Relaxed point defects in ZnInAsSe (R3m)

Each is one defect in a periodic cell, named by the atoms that it adds and removes. Nearby atoms may have rearranged, and its site needn't be the most stable one. Unless it was free, the lattice is the bulk crystal's, which may come from another functional.

Sn in place of one As atom (As11In12Se12SnZn12, charge +2, atomic moments summing to 0.6 μB), loosely relaxed in r2SCAN+rVV10:
48
Lattice="-8.346 2.4093 -6.7598 -2.0865 -8.4325 -6.7598 -10.4325 1.2046 6.7598" pbc="T T T"
In -10.621 -3.906 -10.157
Se -8.301 -0.112 -7.698
Se -4.147 -7.213 -7.545
Se -14.625 -3.582 -7.548
Se -10.436 -3.571 -7.515
Se -6.24 -3.633 -7.537
Zn -16.689 -4.84 -6.814
Zn -8.352 -4.79 -6.776
Zn -10.408 -1.13 -6.79
Zn -12.525 -4.684 -6.691
Sn -8.257 1.877 -4.562
As -16.667 -4.797 -4.382
As -8.455 -4.762 -4.361
As -4.135 -4.832 -4.353
As -18.868 -1.495 -4.374
As -6.176 -1.405 -4.352
As -12.468 -4.598 -4.284
As -14.58 -1.156 -4.35
As -10.267 -0.806 -4.34
In -10.509 -6.093 -3.533
In -14.532 -5.925 -3.456
In -6.326 -5.826 -3.439
In -4.041 -2.464 -3.384
In -16.656 -2.41 -3.406
In -8.39 -2.373 -3.42
In -12.421 -2.177 -3.383
In -14.646 1.236 -3.419
In -5.935 0.914 -3.323
In -10.732 1.502 -3.099
Se -10.428 -6.067 -0.864
Se -8.38 -2.438 -0.774
Se -4.175 -2.389 -0.751
Se -12.487 -2.348 -0.755
Se -14.596 1.2 -0.781
Se -6.249 1.2 -0.742
Se -10.428 1.277 -0.573
Zn -10.462 -3.668 -0.026
Zn -14.575 -3.585 -0.013
Zn -6.277 -3.603 -0.013
Zn -8.306 -0.057 0
Zn -16.657 -0.019 -0.015
Zn -4.128 -0.005 -0.005
Zn -12.562 0.019 0.073
As -8.412 -0.097 2.406
As -4.29 0.179 2.413
As -12.474 0.071 2.471
In -10.512 -1.439 3.16
Zn -10.417 1.119 6.322

V in place of one In atom (As12In11Se12VZn12, charge +2), relaxed in r2SCAN+rVV10:
48
Lattice="-8.346 2.4093 -6.7598 -2.0865 -8.4325 -6.7598 -10.4325 1.2046 6.7598" pbc="T T T"
As -10.359 -5.983 -11.098
In -10.476 -3.565 -10.206
Se -4.155 -7.231 -7.554
Se -8.334 0.007 -7.556
Se -14.561 -3.633 -7.493
Se -10.411 -3.598 -7.539
Se -6.312 -3.65 -7.525
Zn -16.629 -4.871 -6.775
Zn -12.446 -4.839 -6.805
Zn -8.373 -4.84 -6.753
Zn -4.202 -4.83 -6.777
Zn -10.429 -1.191 -6.771
Zn -6.279 -1.233 -6.774
Zn -8.376 2.385 -6.754
As -16.643 -4.864 -4.351
As -4.244 -4.806 -4.35
As -18.79 -1.155 -4.353
As -10.44 -1.192 -4.351
As -12.512 2.393 -4.352
As -12.252 -4.981 -4.307
As -6.28 -1.274 -4.348
As -14.677 -1.25 -4.341
As -8.521 -4.919 -4.241
In -12.532 -2.414 -3.457
In -14.615 1.19 -3.458
In -10.385 1.231 -3.461
In -14.539 -6.059 -3.436
In -6.283 -6.072 -3.395
In -16.772 -2.463 -3.43
In -8.396 -2.405 -3.394
In -4.164 -2.408 -3.413
In -6.236 1.142 -3.447
V -10.39 -6.002 -3.288
Se -10.409 -6.017 -0.893
Se -12.548 -2.428 -0.804
Se -4.173 -2.411 -0.771
Se -14.631 1.18 -0.804
Se -10.427 1.207 -0.793
Se -6.234 1.208 -0.78
Se -8.341 -2.365 -0.733
Zn -12.532 -0.013 -0.057
Zn -10.446 -3.555 -0.019
Zn -6.257 -3.613 0.001
Zn -4.158 -0.007 -0.011
Zn -8.329 0.066 -0.044
As -12.516 -0.008 2.366
As -8.353 0.308 2.454
In -10.422 -1.146 3.322

V in place of one In atom (As12In11Se12VZn12, atomic moments summing to 1.8 μB), relaxed in r2SCAN+rVV10:
48
Lattice="-8.346 2.4093 -6.7598 -2.0865 -8.4325 -6.7598 -10.4325 1.2046 6.7598" pbc="T T T"
As -10.398 -6.005 -11.087
In -10.446 -3.583 -10.207
Se -4.156 -7.237 -7.559
Se -8.341 0.011 -7.559
Se -14.584 -3.633 -7.522
Se -10.422 -3.605 -7.549
Se -6.287 -3.634 -7.535
Zn -16.673 -4.846 -6.758
Zn -14.615 -1.214 -6.756
Zn -10.427 -1.196 -6.765
Zn -6.267 -1.211 -6.769
Zn -12.486 -4.831 -6.746
Zn -8.361 -4.832 -6.731
Zn -8.348 2.403 -6.748
As -16.65 -4.853 -4.337
As -12.341 -4.922 -4.308
As -8.461 -4.892 -4.281
As -4.212 -4.823 -4.349
As -18.78 -1.159 -4.336
As -14.634 -1.226 -4.339
As -10.443 -1.197 -4.345
As -6.28 -1.244 -4.344
As -12.512 2.39 -4.343
In -14.526 -6.036 -3.467
In -12.529 -2.454 -3.485
In -14.644 1.212 -3.484
In -6.295 -6.041 -3.439
In -16.728 -2.438 -3.449
In -8.379 -2.441 -3.439
In -4.176 -2.415 -3.437
In -10.411 1.21 -3.45
In -6.238 1.172 -3.45
V -10.387 -6.002 -3.27
Se -10.416 -6.016 -0.8
Se -12.531 -2.422 -0.812
Se -8.345 -2.384 -0.762
Se -4.177 -2.413 -0.787
Se -14.619 1.191 -0.811
Se -10.436 1.202 -0.798
Se -6.242 1.203 -0.793
Zn -14.61 -3.625 -0.015
Zn -10.44 -3.59 0.003
Zn -12.535 -0.014 -0.038
Zn -8.339 0.033 0.01
Zn -4.16 -0.003 -0.003
As -12.533 -0.014 2.386
As -8.343 0.199 2.45
In -10.398 -1.137 3.293

V in place of one In atom (As12In11Se12VZn12, charge -2, atomic moments summing to 3.1 μB), relaxed in r2SCAN+rVV10:
48
Lattice="-8.346 2.4093 -6.7598 -2.0865 -8.4325 -6.7598 -10.4325 1.2046 6.7598" pbc="T T T"
As -10.419 -6.018 -11.046
In -10.439 -3.575 -10.208
Se -14.604 -3.64 -7.567
Se -10.431 -3.606 -7.559
Se -6.263 -3.618 -7.571
Se -8.352 0.015 -7.553
Se -4.158 -7.243 -7.548
Zn -10.435 -1.203 -6.767
Zn -16.671 -4.852 -6.749
Zn -12.522 -4.82 -6.712
Zn -8.339 -4.821 -6.744
Zn -8.363 2.396 -6.708
As -4.207 -4.826 -4.358
As -14.615 -1.217 -4.377
As -6.281 -1.238 -4.357
As -12.262 -4.955 -4.312
As -16.628 -4.865 -4.324
As -8.524 -4.929 -4.336
As -10.444 -1.207 -4.345
As -18.78 -1.134 -4.322
As -12.521 2.389 -4.343
In -14.467 -5.983 -3.474
In -6.345 -6.005 -3.495
In -12.539 -2.506 -3.52
In -8.37 -2.505 -3.494
In -16.712 -2.427 -3.492
In -4.157 -2.404 -3.473
In -14.697 1.227 -3.522
In -6.228 1.173 -3.452
In -10.437 1.194 -3.428
V -10.376 -5.999 -3.078
Se -12.534 -2.412 -0.82
Se -8.363 -2.404 -0.806
Se -4.185 -2.419 -0.81
Se -14.617 1.191 -0.822
Se -10.44 1.196 -0.788
Se -6.247 1.191 -0.803
Se -10.426 -6.023 -0.597
Zn -14.603 -3.623 -0.023
Zn -10.45 -3.58 0.013
Zn -6.291 -3.639 -0.036
Zn -16.698 0.006 -0.022
Zn -12.533 -0.005 -0.026
Zn -8.345 -0.012 0.044
Zn -4.169 -0.009 -0.005
As -12.501 0.01 2.404
As -8.335 0.28 2.444
In -10.329 -1.111 3.284

V in place of one In atom (As12In11Se12VZn12, charge -1, atomic moments summing to 2.5 μB), loosely relaxed in r2SCAN+rVV10:
48
Lattice="-8.346 2.4093 -6.7598 -2.0865 -8.4325 -6.7598 -10.4325 1.2046 6.7598" pbc="T T T"
As -10.419 -6.019 -11.048
In -10.441 -3.577 -10.219
Se -4.156 -7.239 -7.561
Se -14.587 -3.636 -7.56
Se -10.427 -3.603 -7.569
Se -6.268 -3.622 -7.565
Se -8.348 0.02 -7.562
Zn -10.429 -1.204 -6.766
Zn -16.649 -4.858 -6.742
Zn -12.5 -4.826 -6.723
Zn -8.347 -4.824 -6.732
Zn -8.376 2.395 -6.706
As -4.212 -4.825 -4.357
As -14.622 -1.217 -4.357
As -6.286 -1.246 -4.36
As -12.269 -4.964 -4.317
As -16.629 -4.866 -4.322
As -8.521 -4.935 -4.318
As -10.447 -1.207 -4.345
As -18.782 -1.124 -4.318
As -12.52 2.39 -4.347
In -14.473 -6 -3.482
In -6.335 -6.012 -3.491
In -12.536 -2.506 -3.528
In -8.374 -2.502 -3.496
In -16.723 -2.431 -3.486
In -4.172 -2.41 -3.46
In -14.689 1.232 -3.53
In -6.229 1.166 -3.462
In -10.437 1.195 -3.435
V -10.372 -6.01 -3.049
Se -12.535 -2.408 -0.832
Se -8.35 -2.401 -0.804
Se -4.177 -2.416 -0.8
Se -14.617 1.189 -0.833
Se -10.439 1.196 -0.798
Se -6.246 1.196 -0.81
Se -10.423 -6.01 -0.559
Zn -14.604 -3.619 -0.021
Zn -6.28 -3.638 -0.017
Zn -10.446 -3.548 0.022
Zn -16.696 0.001 -0.023
Zn -12.535 -0.005 -0.035
Zn -8.339 -0.005 0.026
Zn -4.168 -0.002 -0.007
As -12.526 0.002 2.393
As -8.345 0.266 2.43
In -10.354 -1.099 3.279

V in place of one In atom (As12In11Se12VZn12, charge +1, atomic moments summing to 1 μB), relaxed in r2SCAN+rVV10:
48
Lattice="-8.346 2.4093 -6.7598 -2.0865 -8.4325 -6.7598 -10.4325 1.2046 6.7598" pbc="T T T"
As -10.378 -5.992 -11.095
In -10.449 -3.57 -10.209
Se -4.155 -7.235 -7.554
Se -8.337 0.011 -7.554
Se -14.571 -3.63 -7.513
Se -10.412 -3.601 -7.546
Se -6.303 -3.644 -7.523
Zn -16.639 -4.862 -6.763
Zn -12.464 -4.831 -6.782
Zn -4.189 -4.829 -6.771
Zn -14.608 -1.207 -6.759
Zn -10.428 -1.194 -6.767
Zn -6.274 -1.223 -6.764
Zn -8.362 2.395 -6.752
Zn -8.369 -4.836 -6.735
As -12.301 -4.992 -4.32
As -16.643 -4.858 -4.343
As -4.221 -4.819 -4.346
As -6.28 -1.253 -4.341
As -18.777 -1.155 -4.343
As -14.656 -1.239 -4.339
As -10.448 -1.198 -4.349
As -12.52 2.388 -4.348
As -8.485 -4.903 -4.24
In -12.528 -2.451 -3.474
In -14.641 1.209 -3.471
In -10.402 1.22 -3.466
In -6.232 1.164 -3.451
In -14.535 -6.054 -3.45
In -6.287 -6.057 -3.424
In -16.749 -2.454 -3.435
In -8.388 -2.422 -3.424
In -4.175 -2.414 -3.423
V -10.386 -6.001 -3.268
Se -10.392 -6.004 -0.844
Se -12.543 -2.422 -0.812
Se -8.343 -2.377 -0.754
Se -4.175 -2.412 -0.779
Se -14.627 1.184 -0.809
Se -10.426 1.207 -0.8
Se -6.239 1.21 -0.787
Zn -10.446 -3.558 -0.005
Zn -12.531 -0.01 -0.048
Zn -8.331 0.047 -0.023
Zn -4.161 -0.004 -0.007
As -12.53 -0.016 2.376
As -8.382 0.269 2.439
In -10.414 -1.141 3.312

Mn in place of one In atom (As12In11MnSe12Zn12, charge +4, atomic moments summing to 2.5 μB), relaxed in r2SCAN+rVV10:
48
Lattice="-8.346 2.4093 -6.7598 -2.0865 -8.4325 -6.7598 -10.4325 1.2046 6.7598" pbc="T T T"
As -10.378 -5.997 -11.111
In -10.468 -3.59 -10.186
Se -4.166 -7.243 -7.546
Se -14.557 -3.632 -7.484
Se -10.402 -3.61 -7.537
Se -6.26 -3.618 -7.507
Se -8.351 0.011 -7.549
Zn -16.66 -4.834 -6.809
Zn -12.441 -4.844 -6.813
Zn -8.341 -4.821 -6.784
Zn -10.428 -1.198 -6.799
As -16.619 -4.811 -4.372
As -4.216 -4.835 -4.359
As -18.732 -1.153 -4.371
As -14.589 -1.194 -4.361
As -10.449 -1.197 -4.362
As -6.292 -1.241 -4.36
As -12.518 2.388 -4.358
As -12.284 -4.97 -4.323
As -8.481 -4.9 -4.295
In -14.547 -6.076 -3.428
In -6.323 -6.075 -3.377
In -12.548 -2.504 -3.42
In -16.743 -2.444 -3.373
In -8.422 -2.441 -3.383
In -4.214 -2.435 -3.412
In -14.703 1.227 -3.418
In -10.44 1.198 -3.412
In -6.25 1.155 -3.422
Mn -10.368 -5.987 -3.259
Se -10.426 -6.024 -0.831
Se -12.519 -2.432 -0.786
Se -4.174 -2.421 -0.78
Se -14.62 1.209 -0.785
Se -10.429 1.198 -0.769
Se -6.23 1.22 -0.773
Se -8.337 -2.364 -0.729
Zn -12.541 -0.02 -0.056
Zn -8.319 0.07 -0.051
Zn -14.606 -3.643 -0.033
Zn -10.427 -3.586 -0.048
Zn -6.252 -3.609 -0.035
Zn -16.716 0.01 -0.037
Zn -4.156 -0.023 -0.034
As -12.546 -0.019 2.368
As -8.361 0.278 2.439
In -10.448 -1.136 3.329
Zn -10.443 1.196 6.721

Mn in place of one In atom (As12In11MnSe12Zn12, charge +2, atomic moments summing to 2.4 μB), relaxed in r2SCAN+rVV10:
48
Lattice="-8.346 2.4093 -6.7598 -2.0865 -8.4325 -6.7598 -10.4325 1.2046 6.7598" pbc="T T T"
As -10.376 -5.992 -11.099
In -10.452 -3.574 -10.213
Se -4.16 -7.24 -7.541
Se -14.567 -3.633 -7.499
Se -10.412 -3.606 -7.547
Se -6.279 -3.634 -7.533
Se -8.344 0.005 -7.542
Zn -16.653 -4.86 -6.773
Zn -12.449 -4.848 -6.806
Zn -8.35 -4.825 -6.778
Zn -4.187 -4.834 -6.78
Zn -10.432 -1.205 -6.764
Zn -6.276 -1.224 -6.776
Zn -8.358 2.394 -6.766
As -12.28 -4.974 -4.329
As -16.613 -4.854 -4.344
As -8.496 -4.902 -4.298
As -4.23 -4.813 -4.346
As -6.279 -1.262 -4.343
As -14.64 -1.23 -4.34
As -10.462 -1.207 -4.341
As -18.764 -1.13 -4.347
As -12.538 2.386 -4.342
In -12.542 -2.487 -3.469
In -14.681 1.215 -3.467
In -10.415 1.217 -3.472
In -6.234 1.165 -3.454
In -14.51 -6.052 -3.427
In -6.315 -6.065 -3.409
In -16.747 -2.447 -3.431
In -8.41 -2.433 -3.407
In -4.176 -2.415 -3.41
Mn -10.369 -5.989 -3.244
Se -10.418 -6.028 -0.805
Se -12.535 -2.429 -0.808
Se -4.169 -2.413 -0.768
Se -14.629 1.19 -0.806
Se -10.431 1.2 -0.805
Se -6.238 1.213 -0.785
Se -8.344 -2.368 -0.738
Zn -12.538 -0.018 -0.053
Zn -10.446 -3.574 -0.018
Zn -6.259 -3.615 -0.001
Zn -4.168 -0.008 -0.005
Zn -8.331 0.075 -0.042
As -12.52 -0.005 2.378
As -8.36 0.277 2.438
In -10.406 -1.118 3.332

Mn in place of one In atom (As12In11MnSe12Zn12, atomic moments summing to 3.8 μB), loosely relaxed in r2SCAN+rVV10:
48
Lattice="-8.346 2.4093 -6.7598 -2.0865 -8.4325 -6.7598 -10.4325 1.2046 6.7598" pbc="T T T"
Zn -10.411 -6.015 -13.488
As -10.378 -5.993 -11.071
In -10.461 -3.56 -10.217
Se -10.429 -3.591 -7.567
Se -6.3 -3.644 -7.552
Se -4.142 -7.236 -7.544
Se -14.592 -3.635 -7.535
Se -8.336 0.023 -7.544
Zn -16.687 -4.837 -6.753
Zn -8.379 -4.848 -6.78
Zn -4.19 -4.825 -6.777
Zn -10.429 -1.193 -6.764
Zn -6.272 -1.226 -6.777
Zn -12.489 -4.822 -6.742
As -4.245 -4.813 -4.35
As -16.623 -4.88 -4.332
As -12.29 -4.879 -4.316
As -8.495 -4.919 -4.33
As -6.29 -1.28 -4.35
As -14.656 -1.239 -4.345
As -10.454 -1.184 -4.344
As -18.79 -1.115 -4.326
As -12.509 2.369 -4.345
In -16.763 -2.456 -3.468
In -12.552 -2.439 -3.481
In -6.228 1.145 -3.462
In -14.647 1.184 -3.48
In -6.333 -6.068 -3.437
In -14.476 -6.012 -3.445
In -8.417 -2.469 -3.439
In -4.162 -2.406 -3.434
In -10.391 1.222 -3.436
Mn -10.393 -6.007 -3.238
Se -10.403 -6.007 -0.759
Se -12.541 -2.42 -0.804
Se -8.355 -2.396 -0.775
Se -4.18 -2.415 -0.787
Se -14.627 1.187 -0.804
Se -10.434 1.203 -0.791
Se -6.236 1.185 -0.811
Zn -10.447 -3.603 0.013
Zn -6.28 -3.631 -0.006
Zn -12.534 -0.01 -0.038
Zn -8.334 0.02 0.011
Zn -4.156 -0.005 -0.005
As -12.501 0.009 2.392
As -8.28 0.222 2.438
In -10.356 -1.098 3.315

Mn in place of one In atom (As12In11MnSe12Zn12, charge -2, atomic moments summing to 3.8 μB), relaxed in r2SCAN+rVV10:
48
Lattice="-8.346 2.4093 -6.7598 -2.0865 -8.4325 -6.7598 -10.4325 1.2046 6.7598" pbc="T T T"
As -10.418 -6.018 -11.075
In -10.441 -3.591 -10.193
Se -4.153 -7.242 -7.558
Se -8.343 0.011 -7.561
Se -14.597 -3.627 -7.55
Se -10.436 -3.609 -7.546
Se -6.276 -3.627 -7.542
Zn -16.69 -4.824 -6.762
Zn -10.429 -1.201 -6.769
Zn -20.842 -4.817 -6.744
Zn -12.526 -4.823 -6.72
Zn -8.354 -4.825 -6.704
As -4.192 -4.82 -4.357
As -14.609 -1.211 -4.352
As -6.266 -1.223 -4.353
As -12.361 -4.915 -4.308
As -8.485 -4.902 -4.286
As -16.66 -4.845 -4.335
As -18.781 -1.176 -4.333
As -10.425 -1.21 -4.345
As -12.514 2.409 -4.344
In -14.525 -6.004 -3.474
In -6.314 -5.996 -3.471
In -12.523 -2.473 -3.496
In -8.343 -2.476 -3.469
In -16.703 -2.423 -3.456
In -4.158 -2.404 -3.458
In -14.658 1.226 -3.498
In -10.434 1.197 -3.441
In -6.24 1.184 -3.434
Mn -10.43 -6.024 -3.218
Se -12.523 -2.421 -0.811
Se -8.351 -2.399 -0.787
Se -4.178 -2.415 -0.797
Se -14.615 1.202 -0.814
Se -10.434 1.199 -0.795
Se -6.251 1.196 -0.786
Se -10.418 -6.018 -0.733
Zn -14.602 -3.626 -0.025
Zn -10.432 -3.614 0.001
Zn -6.281 -3.628 -0.015
Zn -16.695 0.002 -0.02
Zn -12.53 -0.008 -0.038
Zn -8.347 -0.007 0.044
Zn -4.163 -0.005 -0.007
As -12.509 0 2.393
As -8.347 0.18 2.455
In -10.37 -1.155 3.283

Mn in place of one In atom (As12In11MnSe12Zn12, charge -4, atomic moments summing to 3.8 μB), loosely relaxed in r2SCAN+rVV10:
48
Lattice="-8.346 2.4093 -6.7598 -2.0865 -8.4325 -6.7598 -10.4325 1.2046 6.7598" pbc="T T T"
As -10.437 -6.024 -11.086
In -10.381 -3.598 -10.184
Se -4.194 -7.251 -7.552
Se -8.352 0.005 -7.57
Se -14.619 -3.648 -7.528
Se -10.434 -3.613 -7.536
Se -6.289 -3.648 -7.524
Zn -16.74 -4.815 -6.801
Zn -14.632 -1.247 -6.761
Zn -10.43 -1.201 -6.769
Zn -6.274 -1.214 -6.779
Zn -12.537 -4.816 -6.707
Zn -8.367 -4.826 -6.668
As -16.7 -4.838 -4.365
As -4.107 -4.8 -4.356
As -12.262 -4.922 -4.309
As -8.574 -4.933 -4.258
As -18.74 -1.186 -4.347
As -14.569 -1.207 -4.332
As -10.389 -1.19 -4.338
As -6.236 -1.222 -4.342
As -12.522 2.462 -4.328
In -14.505 -5.921 -3.496
In -6.305 -5.895 -3.482
In -12.473 -2.486 -3.523
In -8.315 -2.502 -3.489
In -14.643 1.244 -3.493
In -16.668 -2.426 -3.443
In -4.112 -2.384 -3.446
In -10.466 1.217 -3.435
In -6.255 1.193 -3.419
Mn -10.426 -6.078 -3.216
Se -10.473 -6.028 -0.751
Se -12.526 -2.425 -0.83
Se -8.351 -2.424 -0.792
Se -4.19 -2.425 -0.782
Se -14.632 1.193 -0.812
Se -10.443 1.2 -0.788
Se -6.275 1.189 -0.773
Zn -14.594 -3.634 -0.029
Zn -10.448 -3.631 -0.021
Zn -12.541 -0.019 -0.045
Zn -8.363 -0.029 0.038
Zn -4.182 -0.016 0.003
Zn -0.019 0.003 -0.004
As -12.5 0.047 2.387
As -8.344 0.154 2.449
In -10.386 -1.158 3.267

Mn in place of one In atom (As12In11MnSe12Zn12, charge -3, atomic moments summing to 4.4 μB), relaxed in r2SCAN+rVV10:
48
Lattice="-8.346 2.4093 -6.7598 -2.0865 -8.4325 -6.7598 -10.4325 1.2046 6.7598" pbc="T T T"
As -10.417 -6.018 -11.09
In -10.43 -3.596 -10.185
Se -4.168 -7.245 -7.56
Se -8.356 0.007 -7.562
Se -14.604 -3.63 -7.539
Se -10.438 -3.62 -7.538
Se -6.284 -3.633 -7.535
Zn -16.698 -4.832 -6.773
Zn -10.432 -1.207 -6.775
Zn -12.53 -4.824 -6.72
Zn -8.355 -4.828 -6.699
As -4.176 -4.816 -4.359
As -14.598 -1.205 -4.353
As -6.255 -1.216 -4.359
As -12.363 -4.909 -4.306
As -8.473 -4.898 -4.277
As -16.663 -4.833 -4.343
As -18.773 -1.179 -4.34
As -10.413 -1.212 -4.345
As -12.509 2.42 -4.343
In -14.531 -5.997 -3.472
In -6.296 -5.986 -3.457
In -12.514 -2.468 -3.489
In -8.327 -2.469 -3.455
In -14.651 1.231 -3.491
In -16.691 -2.414 -3.446
In -4.148 -2.4 -3.446
In -10.432 1.198 -3.438
In -6.239 1.189 -3.427
Mn -10.422 -6.025 -3.231
Se -12.532 -2.425 -0.809
Se -8.359 -2.402 -0.777
Se -4.182 -2.418 -0.785
Se -14.623 1.195 -0.811
Se -10.438 1.2 -0.79
Se -6.261 1.197 -0.78
Se -10.423 -6.022 -0.742
Zn -12.504 -7.225 -0.008
Zn -14.608 -3.633 -0.031
Zn -10.443 -3.621 -0.011
Zn -6.283 -3.628 -0.021
Zn -16.708 0.001 -0.032
Zn -12.534 -0.012 -0.047
Zn -8.352 -0.007 0.04
Zn -4.17 -0.006 -0.013
As -12.503 0.007 2.387
As -8.344 0.172 2.454
In -10.372 -1.159 3.287

Mn in place of one In atom (As12In11MnSe12Zn12, charge -1, atomic moments summing to 4.4 μB), relaxed in r2SCAN+rVV10:
48
Lattice="-8.346 2.4093 -6.7598 -2.0865 -8.4325 -6.7598 -10.4325 1.2046 6.7598" pbc="T T T"
Zn -10.416 -6.021 -13.49
As -10.422 -6.019 -11.068
In -10.434 -3.592 -10.198
Se -4.153 -7.238 -7.558
Se -14.597 -3.625 -7.555
Se -6.269 -3.621 -7.552
Se -8.342 0.013 -7.561
Se -10.434 -3.607 -7.549
Zn -16.691 -4.822 -6.754
Zn -14.626 -1.221 -6.761
Zn -10.428 -1.198 -6.764
Zn -12.526 -4.823 -6.715
Zn -8.348 -4.82 -6.719
As -4.187 -4.826 -4.352
As -16.656 -4.85 -4.33
As -12.354 -4.924 -4.308
As -8.455 -4.889 -4.306
As -18.78 -1.169 -4.328
As -14.613 -1.214 -4.342
As -10.437 -1.21 -4.343
As -6.272 -1.219 -4.348
As -12.521 2.398 -4.342
In -14.52 -6.01 -3.478
In -6.305 -6.008 -3.478
In -12.53 -2.483 -3.503
In -8.351 -2.468 -3.477
In -16.708 -2.428 -3.466
In -4.172 -2.411 -3.457
In -14.672 1.224 -3.504
In -10.438 1.195 -3.441
In -6.24 1.188 -3.439
Mn -10.39 -6.005 -3.223
Se -12.521 -2.421 -0.815
Se -8.348 -2.404 -0.793
Se -4.18 -2.416 -0.797
Se -14.616 1.204 -0.817
Se -10.435 1.198 -0.793
Se -6.25 1.197 -0.789
Se -10.423 -6.022 -0.728
Zn -14.601 -3.622 -0.017
Zn -10.434 -3.617 0.009
Zn -16.693 0.005 -0.013
Zn -12.534 -0.01 -0.03
Zn -8.348 -0.009 0.045
Zn -4.162 -0.003 -0.002
As -12.524 -0.006 2.397
As -8.353 0.186 2.452
In -10.377 -1.147 3.28

Mn in place of one In atom (As12In11MnSe12Zn12, charge +1, atomic moments summing to 3.1 μB), loosely relaxed in r2SCAN+rVV10:
48
Lattice="-8.346 2.4093 -6.7598 -2.0865 -8.4325 -6.7598 -10.4325 1.2046 6.7598" pbc="T T T"
As -10.367 -5.985 -11.1
In -10.468 -3.565 -10.213
Se -4.165 -7.226 -7.554
Se -8.338 0.016 -7.552
Se -14.583 -3.644 -7.511
Se -10.416 -3.6 -7.546
Se -6.297 -3.639 -7.541
Zn -16.694 -4.847 -6.784
Zn -8.361 -4.844 -6.77
Zn -4.189 -4.824 -6.774
Zn -10.429 -1.19 -6.766
Zn -6.274 -1.219 -6.774
Zn -12.462 -4.83 -6.743
As -16.638 -4.872 -4.349
As -12.271 -4.873 -4.272
As -8.5 -4.93 -4.296
As -4.245 -4.813 -4.343
As -6.294 -1.283 -4.346
As -14.665 -1.248 -4.348
As -10.453 -1.184 -4.345
As -18.791 -1.127 -4.342
As -12.502 2.365 -4.345
In -14.489 -6.008 -3.455
In -16.774 -2.46 -3.45
In -12.558 -2.419 -3.465
In -6.24 1.139 -3.462
In -14.63 1.166 -3.475
In -6.319 -6.085 -3.42
In -8.424 -2.464 -3.426
In -4.162 -2.404 -3.429
In -10.381 1.223 -3.445
Mn -10.39 -6.016 -3.271
Se -10.438 -6.004 -0.825
Se -12.546 -2.409 -0.798
Se -8.353 -2.392 -0.762
Se -4.178 -2.416 -0.784
Se -14.625 1.184 -0.806
Se -10.417 1.212 -0.779
Se -6.238 1.195 -0.797
Zn -10.458 -3.586 -0.014
Zn -6.27 -3.626 -0.008
Zn -12.53 -0.002 -0.032
Zn -8.326 0.03 0.007
Zn -4.16 -0.009 -0.008
Zn -0.015 -0.001 -0.008
As -12.497 0.011 2.395
As -8.263 0.229 2.466
In -10.358 -1.108 3.306
